Relaxed structures from a DFT study of interstitial H in amorphous InGaZnO4

They can include metastable forms and reference structures, such as a clean host or a free molecule. Learned potentials proposed many of the starting structures, and made any amorphous part.

A periodic cell (24 Ga, 1 H, 24 In, 96 O and 24 Zn atoms, charge +1), relaxed in r2SCAN:
169
Lattice="12.9342 0 0 0 12.9342 0 0 0 12.9342" pbc="T T T"
O 1.132 1.381 0.038
O 0.466 11.263 0.115
O 12.085 3.265 0.236
O 2.031 4.389 0.26
O 11.531 8.624 0.264
In 7.795 8.674 0.316
In 10.184 11.819 0.311
O 5.363 11.197 0.395
In 10.21 4.091 0.621
O 8.863 2.495 0.944
Zn 3.869 3.757 0.916
O 8.3 5.168 0.943
O 0.959 6.95 0.935
O 10.919 6.059 0.958
O 2.701 9.526 1.107
Zn 7.148 3.607 1.153
Zn 7.098 11.403 1.247
O 11.01 0.347 1.472
Zn 2.192 1.293 1.637
Zn 12.16 1.943 1.644
O 4.611 7.476 1.628
Ga 1.583 10.943 1.57
In 4.659 9.792 1.782
O 2.768 12.36 1.806
O 9.086 8.068 1.901
Ga 10.773 8.888 1.92
O 6.716 9.499 1.983
Zn 12.476 6.302 2.082
In 2.499 7.608 2.051
O 7.936 12.777 2.138
Ga 8.847 6.259 2.266
O 10.422 10.65 2.265
O 5.637 3.925 2.364
O 3.07 2.792 2.563
In 9.406 1.332 2.686
O 10.764 3.011 2.725
O 0.47 0.973 2.796
Zn 11.983 12.262 2.902
In 5.258 5.89 3.006
O 0.422 10.869 2.988
O 5.228 0.51 3.067
O 11.829 7.962 3.126
Zn 4.92 2.417 3.339
O 3.086 5.904 3.263
O 7.231 6.554 3.303
O 0.045 4.971 3.351
Ga 3.732 12.419 3.365
Zn 7.407 8.591 3.539
In 1.909 4.154 3.634
O 4.22 10.663 3.709
Ga 6.914 12.923 3.737
O 9.737 5.77 3.809
O 2.295 8.699 3.772
O 10.422 12.902 4.122
O 7.798 1.553 4.166
In 11.302 4.204 4.339
In 0.343 9.235 4.324
In 9.648 10.913 4.361
O 7.475 11.254 4.42
Ga 0.982 1.048 4.533
O 2.772 0.382 4.698
O 9.02 8.839 4.688
In 10.678 7.495 4.896
O 1.004 2.81 5
Zn 7.907 5.555 4.952
Zn 2.345 6.722 5.085
O 6.201 8.841 5.138
Ga 3.31 9.624 5.111
O 5.438 5.923 5.199
O 11.486 9.79 5.189
O 5.071 2.758 5.317
O 0.528 7.333 5.354
O 12.824 0.08 5.639
O 2.764 4.766 5.718
Ga 6.2 10.844 5.749
O 5.926 12.848 5.75
O 11.002 2.773 5.87
O 8.021 3.94 6.003
Ga 4.58 4.466 5.96
O 11.075 5.637 5.992
O 3.51 7.962 5.985
O 1.656 10.108 6.041
In 10.795 0.619 6.15
In 7.103 2 6.074
Ga 5.261 7.588 6.129
In 4.14 0.915 6.259
Zn 7.933 8.562 6.308
O 4.443 10.519 6.363
O 10.002 11.494 6.469
O 8.035 6.662 6.575
Zn 0.994 11.91 6.648
In 1.48 3.407 6.919
Ga 9.594 3.44 6.858
In 12.676 6.496 7.042
Ga 11.126 9.937 7.03
O 8.955 1.631 7.114
O 10.86 8.018 7.083
O 7.271 10.162 7.224
O 2.741 12.555 7.445
O 3.297 2.433 7.588
O 5.331 4.604 7.654
Zn 9.749 6.432 7.681
Ga 1.253 9.369 7.757
O 5.866 1.646 7.91
O 5.715 7.7 7.942
O 12.745 10.658 7.883
Zn 8.693 11.326 7.866
O 0.681 1.784 7.995
O 0.594 4.883 7.985
Ga 3.697 11.071 7.968
O 9.805 4.538 8.33
In 6.9 5.978 8.321
O 0.705 7.775 8.338
O 11.001 0.455 8.512
Ga 4.828 3.061 8.503
Zn 2.227 0.994 8.766
O 2.674 9.818 8.831
O 10.207 10.229 8.755
O 5.189 11.391 8.933
Zn 9.165 1.176 9.025
In 6.121 9.47 8.989
Zn 6.101 0.14 9.062
O 7.993 12.569 9.122
O 8.605 7.066 9.181
Ga 12.345 1.543 9.268
In 11.625 11.582 9.581
Zn 0.44 4.427 9.822
O 11.853 3.141 9.977
Ga 10.166 3.887 10.049
Zn 0.118 7.531 10.132
In 9.532 8.706 10.076
O 0.091 0.052 10.226
O 6.849 5.236 10.227
O 7.733 9.793 10.241
O 8.975 2.539 10.305
O 4.565 3.202 10.265
O 2.999 0.688 10.44
O 11.222 7.618 10.599
O 1.552 3.117 10.777
O 4.914 9.51 10.828
Zn 8.347 6.043 11.01
O 0.741 9.166 11.005
In 2.79 9.196 10.982
Ga 3.191 2.369 11.147
O 0.521 5.894 11.062
In 7.931 11.687 11.057
O 5.972 12.69 11.157
Zn 5.908 4.108 11.387
O 10.028 5.047 11.483
O 11.09 10.81 11.478
H 5.702 8.59 11.605
O 2.965 11.189 11.615
Ga 4.778 11.289 11.571
In 1.512 12.679 11.731
O 9.245 0.107 11.818
O 3.112 7.239 11.948
O 9.016 7.625 11.968
Zn 8.521 1.868 12.065
O 6.145 7.855 12.192
Ga 12.506 9.841 12.225
Ga 10.785 6.97 12.28
Zn 5.5 1.189 12.368
O 6.704 2.639 12.396
Ga 1.686 6.048 12.431
Ga 0.799 3.149 12.474
O 3.869 2.033 12.841
O 4.969 5.049 12.848
Ga 4.737 6.819 12.761
O 8.401 10.643 12.88

A periodic cell (24 Ga, 1 H, 24 In, 96 O and 24 Zn atoms, charge +1), relaxed in HSE06:
169
Lattice="12.9342 0 0 0 12.9342 0 0 0 12.9342" pbc="T T T"
O 1.156 1.385 0.028
O 0.5 11.267 0.118
O 12.084 3.258 0.248
O 2.021 4.402 0.247
In 7.8 8.67 0.322
O 11.531 8.667 0.285
In 10.172 11.82 0.306
O 5.36 11.188 0.416
In 10.212 4.107 0.584
O 8.882 2.508 0.931
Zn 3.852 3.762 0.902
O 10.952 6.056 0.923
O 0.981 6.945 0.948
O 8.322 5.169 0.96
Zn 7.155 3.617 1.137
O 2.716 9.529 1.139
Zn 7.11 11.389 1.253
O 10.99 0.333 1.476
O 4.605 7.468 1.644
Ga 1.592 10.941 1.583
Zn 2.162 1.291 1.658
Zn 12.122 1.947 1.665
In 4.669 9.785 1.791
O 2.756 12.367 1.831
O 9.095 8.048 1.885
Ga 10.766 8.896 1.943
O 6.719 9.486 1.984
Zn 12.483 6.293 2.084
In 2.504 7.612 2.062
O 7.912 12.791 2.138
Ga 8.828 6.255 2.291
O 10.392 10.648 2.279
O 5.636 3.933 2.36
O 3.052 2.806 2.564
In 9.391 1.331 2.678
O 10.74 3 2.746
O 0.45 0.98 2.811
Zn 11.972 12.256 2.902
In 5.248 5.881 3.01
O 0.407 10.848 2.978
O 5.221 0.512 3.102
O 11.818 7.955 3.135
Zn 4.905 2.428 3.335
O 3.08 5.901 3.266
O 7.216 6.547 3.309
O 0.035 4.948 3.355
Ga 3.732 12.414 3.373
Zn 7.397 8.583 3.548
In 1.905 4.159 3.646
O 4.205 10.654 3.699
Ga 6.913 12.927 3.742
O 9.728 5.777 3.824
O 2.281 8.693 3.778
O 10.407 12.89 4.127
O 7.799 1.545 4.174
In 11.283 4.206 4.336
In 0.338 9.227 4.324
In 9.643 10.912 4.375
O 7.47 11.265 4.434
Ga 0.981 1.054 4.54
O 2.768 0.379 4.7
O 9.023 8.84 4.683
In 10.677 7.501 4.901
O 1.042 2.807 5.014
Zn 7.899 5.546 4.968
Zn 2.356 6.723 5.09
O 6.208 8.839 5.149
Ga 3.305 9.62 5.105
O 5.424 5.927 5.197
O 11.493 9.784 5.19
O 5.073 2.761 5.319
O 0.536 7.331 5.355
O 12.823 0.094 5.648
O 2.772 4.764 5.722
Ga 6.205 10.847 5.764
O 5.92 12.853 5.778
O 10.998 2.769 5.854
O 8.029 3.914 5.992
Ga 4.584 4.466 5.963
O 11.085 5.65 5.984
O 3.52 7.966 5.979
O 1.655 10.101 6.042
In 10.793 0.614 6.133
In 7.105 1.991 6.073
Ga 5.265 7.59 6.132
In 4.138 0.919 6.24
Zn 7.938 8.556 6.303
O 4.441 10.519 6.343
O 10.011 11.48 6.474
O 8.003 6.651 6.59
Zn 0.988 11.902 6.641
Ga 9.593 3.413 6.85
In 1.502 3.405 6.924
In 12.686 6.487 7.026
Ga 11.129 9.928 7.03
O 8.968 1.605 7.092
O 10.832 8.02 7.067
O 7.273 10.155 7.226
O 2.745 12.549 7.432
O 3.321 2.423 7.573
O 5.333 4.611 7.654
Zn 9.739 6.399 7.656
Ga 1.247 9.366 7.753
O 5.904 1.663 7.918
O 5.712 7.72 7.948
O 12.744 10.655 7.881
Ga 3.693 11.062 7.945
Zn 8.705 11.296 7.88
O 0.705 1.8 8.008
O 0.613 4.886 7.966
O 9.821 4.507 8.313
In 6.875 6.005 8.342
O 0.655 7.79 8.327
O 11.021 0.446 8.513
Ga 4.845 3.059 8.492
Zn 2.247 0.981 8.755
O 2.674 9.811 8.817
O 10.228 10.217 8.772
O 5.189 11.384 8.894
Zn 6.113 0.122 9.035
Zn 9.175 1.149 9.005
In 6.116 9.485 8.991
O 8 12.548 9.127
O 8.621 7.043 9.172
Ga 12.363 1.535 9.264
In 11.635 11.581 9.577
Zn 0.454 4.428 9.809
O 11.865 3.134 9.96
Ga 10.175 3.857 10.032
Zn 0.11 7.546 10.139
In 9.521 8.683 10.053
O 0.105 0.04 10.216
O 4.553 3.205 10.246
O 6.831 5.271 10.234
O 7.744 9.795 10.213
O 8.995 2.506 10.285
O 2.99 0.697 10.444
O 11.218 7.651 10.632
O 1.546 3.123 10.788
O 4.915 9.526 10.825
O 0.558 5.908 11.035
Zn 8.376 6.021 10.999
O 0.752 9.168 11.022
In 2.794 9.21 10.966
Ga 3.182 2.378 11.139
In 7.918 11.675 11.057
O 5.965 12.669 11.159
Zn 5.877 4.129 11.376
O 10.011 5.004 11.464
O 11.126 10.86 11.495
H 5.699 8.61 11.621
O 2.965 11.193 11.608
Ga 4.773 11.284 11.602
In 1.516 12.685 11.728
O 9.199 0.088 11.844
O 3.113 7.263 11.95
O 9.007 7.632 11.963
Zn 8.527 1.876 12.054
O 6.127 7.894 12.223
Ga 12.521 9.866 12.231
Zn 5.515 1.216 12.328
Ga 10.782 7.045 12.316
O 6.714 2.664 12.375
Ga 1.69 6.062 12.424
Ga 0.797 3.149 12.482
O 3.887 2.056 12.815
O 4.957 5.072 12.847
Ga 4.729 6.837 12.768
O 8.397 10.629 12.875

A periodic cell (24 Ga, 24 In, 96 O and 24 Zn atoms), relaxed in r2SCAN:
168
Lattice="12.9342 0 0 0 12.9342 0 0 0 12.9342" pbc="T T T"
O 1.113 1.382 0.04
O 0.461 11.285 0.112
O 12.072 3.252 0.228
O 2.008 4.379 0.247
O 11.572 8.599 0.233
In 7.736 8.736 0.258
In 10.204 11.83 0.307
O 5.348 11.26 0.413
In 10.217 4.085 0.623
O 8.237 5.24 0.801
Zn 3.847 3.76 0.895
O 0.966 6.935 0.917
O 8.821 2.546 0.962
O 10.871 6.072 0.969
Zn 7.107 3.627 1.116
O 2.683 9.551 1.09
Zn 7.083 11.434 1.276
O 10.995 0.362 1.486
Zn 2.187 1.311 1.632
Zn 12.162 1.939 1.645
O 4.607 7.513 1.587
Ga 1.577 10.968 1.566
In 4.646 9.813 1.759
O 2.762 12.384 1.805
O 9.061 8.12 1.871
Ga 10.764 8.891 1.861
In 2.506 7.623 2.013
O 6.699 9.537 1.99
Zn 12.466 6.317 2.057
Ga 8.844 6.304 2.174
O 7.92 12.796 2.178
O 10.449 10.657 2.255
O 5.646 3.948 2.36
O 3.076 2.807 2.555
In 9.388 1.338 2.697
O 10.755 3.008 2.712
O 0.468 0.983 2.804
Zn 11.972 12.259 2.913
In 5.252 5.926 2.967
O 0.433 10.887 2.997
O 5.223 0.524 3.095
O 11.814 7.976 3.1
O 3.087 5.915 3.234
O 7.231 6.565 3.239
Zn 4.929 2.438 3.338
O 0.036 4.958 3.307
Ga 3.724 12.431 3.365
Zn 7.404 8.608 3.541
In 1.912 4.175 3.626
O 9.721 5.767 3.72
O 4.193 10.669 3.685
O 2.295 8.686 3.758
Ga 6.903 12.92 3.789
O 10.426 12.908 4.138
O 7.806 1.547 4.19
In 11.291 4.213 4.315
In 0.339 9.228 4.308
In 9.654 10.912 4.375
O 7.482 11.243 4.444
Ga 0.98 1.067 4.541
O 2.766 0.389 4.705
O 9.008 8.84 4.718
In 10.647 7.489 4.845
Zn 7.889 5.552 4.885
O 1.015 2.832 4.996
Zn 2.364 6.741 5.065
Ga 3.321 9.626 5.094
O 5.433 5.932 5.163
O 6.213 8.837 5.16
O 11.497 9.834 5.176
O 5.083 2.764 5.319
O 0.531 7.314 5.316
O 12.832 0.109 5.665
O 2.786 4.78 5.715
Ga 6.229 10.807 5.789
O 5.953 12.851 5.757
O 11.013 2.801 5.877
O 8.054 3.928 5.912
O 11.05 5.643 5.944
Ga 4.609 4.481 5.958
O 3.535 7.97 5.968
O 1.658 10.102 6.022
In 7.115 2.02 6.088
In 10.788 0.639 6.169
Ga 5.286 7.572 6.154
In 4.155 0.905 6.256
O 4.44 10.555 6.333
Zn 7.948 8.529 6.389
O 7.975 6.612 6.511
O 9.992 11.504 6.489
Zn 1.019 11.906 6.625
Ga 9.599 3.503 6.844
In 1.487 3.437 6.915
In 12.65 6.518 7.013
O 10.894 8.027 7.026
Ga 11.136 9.954 7.023
O 8.968 1.689 7.133
O 7.262 10.134 7.275
O 2.765 12.544 7.453
O 3.296 2.436 7.566
O 5.386 4.597 7.651
Zn 9.694 6.529 7.65
Ga 1.263 9.383 7.751
O 5.862 1.632 7.915
O 12.76 10.681 7.874
Zn 8.693 11.282 7.912
O 0.669 1.833 8.01
O 0.569 4.907 7.964
O 5.662 7.658 7.984
Ga 3.737 11.052 7.973
O 9.708 4.641 8.319
O 0.704 7.787 8.309
In 6.953 6.007 8.416
O 11.002 0.483 8.511
Ga 4.828 3.06 8.479
Zn 2.207 0.994 8.739
O 2.682 9.819 8.823
O 10.243 10.223 8.766
O 8.463 7.441 8.898
O 5.229 11.334 8.941
Zn 6.107 0.097 9.038
Zn 9.169 1.211 9.033
In 6.158 9.367 9.121
O 8.016 12.592 9.124
Ga 12.319 1.601 9.277
In 11.631 11.607 9.574
Zn 0.382 4.453 9.808
O 11.762 3.216 9.914
Ga 10.059 3.996 10.053
Zn 0.138 7.549 10.116
In 9.53 8.698 10.107
O 0.071 0.102 10.235
O 4.516 3.262 10.23
O 8.954 2.575 10.308
O 7.046 5.178 10.288
O 7.768 9.858 10.309
O 2.99 0.718 10.413
O 11.225 7.542 10.514
O 1.496 3.114 10.754
O 4.911 9.484 10.899
O 0.76 9.179 10.995
In 2.82 9.2 10.991
Ga 3.161 2.4 11.116
O 0.55 5.909 11.05
In 7.935 11.749 11.082
O 5.96 12.695 11.145
Zn 5.877 4.125 11.342
O 10.004 5.076 11.547
O 11.107 10.828 11.48
O 2.97 11.215 11.608
Ga 4.797 11.253 11.567
Zn 7.981 6.04 11.739
In 1.521 12.695 11.717
O 9.267 0.156 11.836
O 3.147 7.241 11.956
O 9.088 7.694 11.976
Zn 8.501 1.903 12.065
Ga 10.78 6.897 12.203
Ga 12.524 9.847 12.22
Zn 5.461 1.184 12.343
O 6.482 7.391 12.287
O 6.67 2.638 12.372
Ga 1.727 6.048 12.414
Ga 0.784 3.148 12.465
Ga 4.827 6.848 12.701
O 3.836 2.04 12.808
O 4.893 5.03 12.796
O 8.395 10.704 12.913

A periodic cell (24 Ga, 24 In, 96 O and 24 Zn atoms), relaxed in HSE06:
168
Lattice="12.9342 0 0 0 12.9342 0 0 0 12.9342" pbc="T T T"
O 1.132 1.385 0.029
O 0.486 11.277 0.113
O 12.065 3.237 0.23
O 1.992 4.39 0.234
O 11.57 8.617 0.242
In 7.746 8.721 0.279
In 10.188 11.822 0.3
O 5.348 11.245 0.436
In 10.221 4.096 0.601
O 8.251 5.244 0.807
Zn 3.821 3.761 0.878
O 10.901 6.061 0.945
O 0.993 6.93 0.931
O 8.838 2.559 0.955
Zn 7.112 3.634 1.107
O 2.702 9.552 1.123
Zn 7.1 11.415 1.284
O 10.973 0.343 1.487
Zn 2.16 1.307 1.647
O 4.605 7.501 1.604
Ga 1.586 10.963 1.574
Zn 12.127 1.933 1.654
In 4.657 9.806 1.775
O 2.75 12.389 1.828
O 9.069 8.096 1.866
Ga 10.762 8.889 1.869
In 2.515 7.626 2.027
O 6.702 9.523 1.997
Zn 12.477 6.31 2.056
Ga 8.82 6.294 2.195
O 7.896 12.812 2.177
O 10.423 10.647 2.256
O 5.65 3.955 2.363
O 3.058 2.82 2.554
In 9.376 1.333 2.691
O 10.737 2.996 2.727
O 0.451 0.99 2.814
Zn 11.961 12.248 2.908
In 5.243 5.915 2.976
O 0.421 10.867 2.986
O 5.217 0.529 3.122
O 11.805 7.97 3.108
O 3.083 5.911 3.24
O 7.217 6.556 3.25
Zn 4.913 2.449 3.335
O 0.029 4.94 3.312
Ga 3.725 12.428 3.372
In 1.907 4.18 3.635
Zn 7.399 8.596 3.552
O 9.71 5.764 3.728
O 4.182 10.665 3.68
O 2.285 8.685 3.763
Ga 6.902 12.927 3.794
O 10.414 12.894 4.142
O 7.811 1.541 4.2
In 11.277 4.212 4.309
In 0.334 9.222 4.307
In 9.653 10.909 4.388
Ga 0.978 1.074 4.544
O 7.483 11.258 4.456
O 2.764 0.393 4.703
O 9.016 8.84 4.711
In 10.645 7.489 4.844
Zn 7.887 5.544 4.906
O 1.046 2.83 5.006
Zn 2.374 6.742 5.074
Ga 3.315 9.624 5.091
O 5.42 5.938 5.166
O 6.221 8.838 5.17
O 11.504 9.836 5.176
O 5.086 2.772 5.321
O 0.542 7.319 5.318
O 12.831 0.127 5.671
O 2.79 4.778 5.718
Ga 6.232 10.816 5.798
O 5.943 12.858 5.773
O 11.002 2.796 5.858
O 8.056 3.913 5.924
O 11.065 5.655 5.925
Ga 4.609 4.484 5.964
O 3.546 7.975 5.963
O 1.658 10.099 6.023
In 7.119 2.016 6.087
In 10.786 0.633 6.156
In 4.153 0.916 6.237
Ga 5.29 7.578 6.157
O 4.44 10.552 6.317
Zn 7.95 8.531 6.379
O 7.952 6.611 6.528
O 10 11.495 6.496
Zn 1.008 11.901 6.616
Ga 9.6 3.479 6.844
In 1.501 3.437 6.918
In 12.658 6.517 6.996
O 10.879 8.025 7.009
Ga 11.139 9.947 7.022
O 8.976 1.669 7.12
O 7.269 10.137 7.27
O 2.766 12.546 7.433
O 3.312 2.431 7.551
Zn 9.691 6.498 7.635
O 5.374 4.611 7.657
Ga 1.258 9.385 7.749
O 5.887 1.65 7.915
O 0.583 4.915 7.942
O 12.759 10.68 7.872
Ga 3.728 11.054 7.948
Zn 8.704 11.266 7.93
O 0.685 1.855 8.026
O 5.671 7.686 7.988
O 9.748 4.612 8.308
O 0.669 7.801 8.297
In 6.93 6.034 8.434
O 11.016 0.482 8.515
Ga 4.837 3.062 8.468
Zn 2.219 0.986 8.725
O 2.68 9.824 8.811
O 10.262 10.213 8.777
O 8.492 7.387 8.914
O 5.229 11.344 8.891
Zn 6.12 0.093 9.018
Zn 9.177 1.202 9.026
In 6.142 9.404 9.11
O 8.023 12.587 9.134
Ga 12.331 1.6 9.28
In 11.635 11.61 9.57
Zn 0.408 4.456 9.792
O 11.784 3.216 9.918
Ga 10.083 3.988 10.05
Zn 0.134 7.562 10.117
In 9.522 8.68 10.09
O 0.074 0.093 10.231
O 4.51 3.24 10.215
O 8.99 2.564 10.306
O 7.01 5.199 10.29
O 7.781 9.867 10.256
O 2.968 0.716 10.415
O 11.226 7.57 10.539
O 1.498 3.12 10.763
O 4.905 9.514 10.878
O 0.587 5.923 11.024
O 0.773 9.178 11.01
In 2.824 9.214 10.98
Ga 3.151 2.394 11.109
In 7.917 11.734 11.079
O 5.952 12.674 11.151
Zn 5.846 4.127 11.336
O 9.998 5.077 11.535
O 11.136 10.865 11.492
O 2.965 11.218 11.616
Ga 4.786 11.254 11.606
Zn 7.981 6.05 11.723
In 1.513 12.694 11.715
O 9.22 0.134 11.861
O 3.156 7.262 11.957
O 9.081 7.704 11.969
Zn 8.509 1.908 12.061
Ga 10.77 6.916 12.211
Ga 12.53 9.854 12.224
Zn 5.474 1.202 12.319
O 6.477 7.406 12.311
O 6.68 2.652 12.362
Ga 1.734 6.063 12.407
Ga 0.778 3.148 12.467
Ga 4.826 6.852 12.713
O 3.848 2.051 12.787
O 4.879 5.04 12.796
O 8.386 10.682 12.9

A periodic cell (24 Ga, 1 H, 24 In, 96 O and 24 Zn atoms, charge +1), relaxed in r2SCAN:
169
Lattice="12.9342 0 0 0 12.9342 0 0 0 12.9342" pbc="T T T"
O 1.154 1.375 0.036
O 0.479 11.267 0.107
O 2.052 4.399 0.235
O 11.533 8.611 0.241
O 12.127 3.264 0.253
In 7.789 8.74 0.305
In 10.204 11.847 0.309
O 5.373 11.17 0.355
In 10.264 4.063 0.643
O 8.208 5.277 0.755
Zn 3.876 3.765 0.906
O 0.942 6.941 0.933
O 8.831 2.57 0.958
O 10.852 6.066 0.985
Zn 7.11 3.643 1.111
O 2.693 9.525 1.093
Zn 7.077 11.433 1.25
O 11.009 0.372 1.481
Zn 2.207 1.288 1.642
O 4.592 7.484 1.627
Ga 1.587 10.945 1.571
Zn 12.194 1.934 1.655
In 4.655 9.792 1.765
O 2.782 12.357 1.801
O 9.085 8.107 1.884
Ga 10.779 8.908 1.898
In 2.479 7.612 2.05
O 6.713 9.519 1.992
Zn 12.456 6.306 2.084
O 7.924 12.802 2.135
Ga 8.86 6.284 2.165
O 10.444 10.668 2.261
O 5.641 3.933 2.354
O 3.08 2.798 2.553
In 9.398 1.338 2.688
O 10.771 3.007 2.703
O 0.488 0.964 2.804
Zn 11.979 12.26 2.914
In 5.249 5.902 2.994
O 0.425 10.871 2.987
O 5.231 0.513 3.069
O 11.826 7.97 3.109
O 7.239 6.545 3.223
Zn 4.929 2.422 3.338
O 0.04 4.948 3.32
O 3.076 5.904 3.253
Ga 3.739 12.415 3.366
Zn 7.411 8.586 3.542
In 1.915 4.156 3.634
O 9.73 5.751 3.714
O 4.228 10.659 3.698
O 2.295 8.711 3.764
Ga 6.913 12.919 3.753
O 10.429 12.911 4.129
O 7.808 1.545 4.166
In 11.295 4.202 4.322
In 0.346 9.234 4.327
In 9.658 10.914 4.373
O 7.491 11.247 4.415
Ga 0.995 1.05 4.544
O 2.781 0.377 4.701
O 9.018 8.836 4.703
Zn 7.906 5.538 4.878
In 10.655 7.486 4.852
O 1.023 2.815 5.001
Zn 2.364 6.713 5.093
O 6.22 8.835 5.146
Ga 3.327 9.618 5.104
O 5.444 5.918 5.168
O 11.496 9.821 5.178
O 5.092 2.756 5.318
O 0.541 7.311 5.326
O 12.837 0.091 5.655
O 2.795 4.765 5.731
Ga 6.224 10.818 5.748
O 5.95 12.841 5.741
O 11.022 2.792 5.879
O 8.062 3.917 5.911
O 11.048 5.64 5.946
Ga 4.618 4.469 5.967
O 3.54 7.955 5.96
O 1.666 10.098 6.038
In 7.125 2.007 6.07
Ga 5.291 7.567 6.134
In 10.801 0.633 6.16
In 4.161 0.903 6.255
Zn 7.957 8.526 6.361
O 4.455 10.527 6.353
O 7.982 6.61 6.498
O 10.011 11.503 6.479
Zn 1.013 11.902 6.641
Ga 9.602 3.484 6.843
In 1.494 3.421 6.921
In 12.656 6.503 7.014
O 10.899 8.018 7.033
Ga 11.134 9.941 7.027
O 8.973 1.668 7.124
O 7.285 10.155 7.234
O 2.765 12.541 7.449
O 3.309 2.43 7.573
Zn 9.703 6.503 7.629
O 5.404 4.597 7.66
Ga 1.254 9.367 7.754
O 5.876 1.629 7.903
O 12.754 10.664 7.879
Zn 8.711 11.312 7.884
O 0.687 1.805 8.004
O 0.568 4.89 7.967
O 5.675 7.669 7.959
Ga 3.724 11.05 7.971
O 9.731 4.618 8.32
O 0.698 7.772 8.323
In 6.949 6.017 8.404
O 11.005 0.469 8.514
Ga 4.843 3.053 8.476
Zn 2.228 0.986 8.748
O 2.677 9.809 8.824
O 10.222 10.217 8.768
O 8.482 7.406 8.889
Zn 6.114 0.108 9.035
Zn 9.173 1.202 9.029
In 6.182 9.419 9.001
O 5.209 11.353 8.955
O 8.016 12.58 9.122
Ga 12.341 1.567 9.27
In 11.629 11.59 9.574
Zn 0.407 4.442 9.81
O 11.803 3.178 9.928
Ga 10.117 3.95 10.034
Zn 0.09 7.537 10.113
In 9.49 8.691 10.1
O 0.09 0.07 10.227
O 4.539 3.251 10.228
O 8.951 2.58 10.293
O 6.966 5.299 10.336
O 7.72 9.831 10.322
O 3.009 0.704 10.425
O 11.187 7.584 10.568
O 1.529 3.119 10.757
O 4.915 9.473 10.817
O 0.731 9.162 10.995
In 2.786 9.189 10.964
Ga 3.183 2.389 11.117
O 0.496 5.902 11.062
In 7.947 11.736 11.074
O 5.974 12.701 11.142
Zn 5.876 4.125 11.338
O 10.053 5.031 11.539
O 11.101 10.837 11.488
Ga 4.797 11.269 11.524
H 5.694 8.59 11.602
O 2.98 11.187 11.576
Zn 8.186 5.842 11.667
In 1.53 12.678 11.716
O 9.26 0.16 11.833
O 3.103 7.239 11.944
O 8.996 7.616 11.982
Zn 8.514 1.911 12.06
O 6.143 7.867 12.217
Ga 12.51 9.849 12.221
Zn 5.491 1.201 12.329
Ga 10.776 6.954 12.257
O 6.693 2.66 12.359
Ga 1.675 6.056 12.419
Ga 0.83 3.144 12.473
O 3.873 2.061 12.808
O 4.985 5.062 12.839
Ga 4.726 6.832 12.765
O 8.418 10.695 12.903
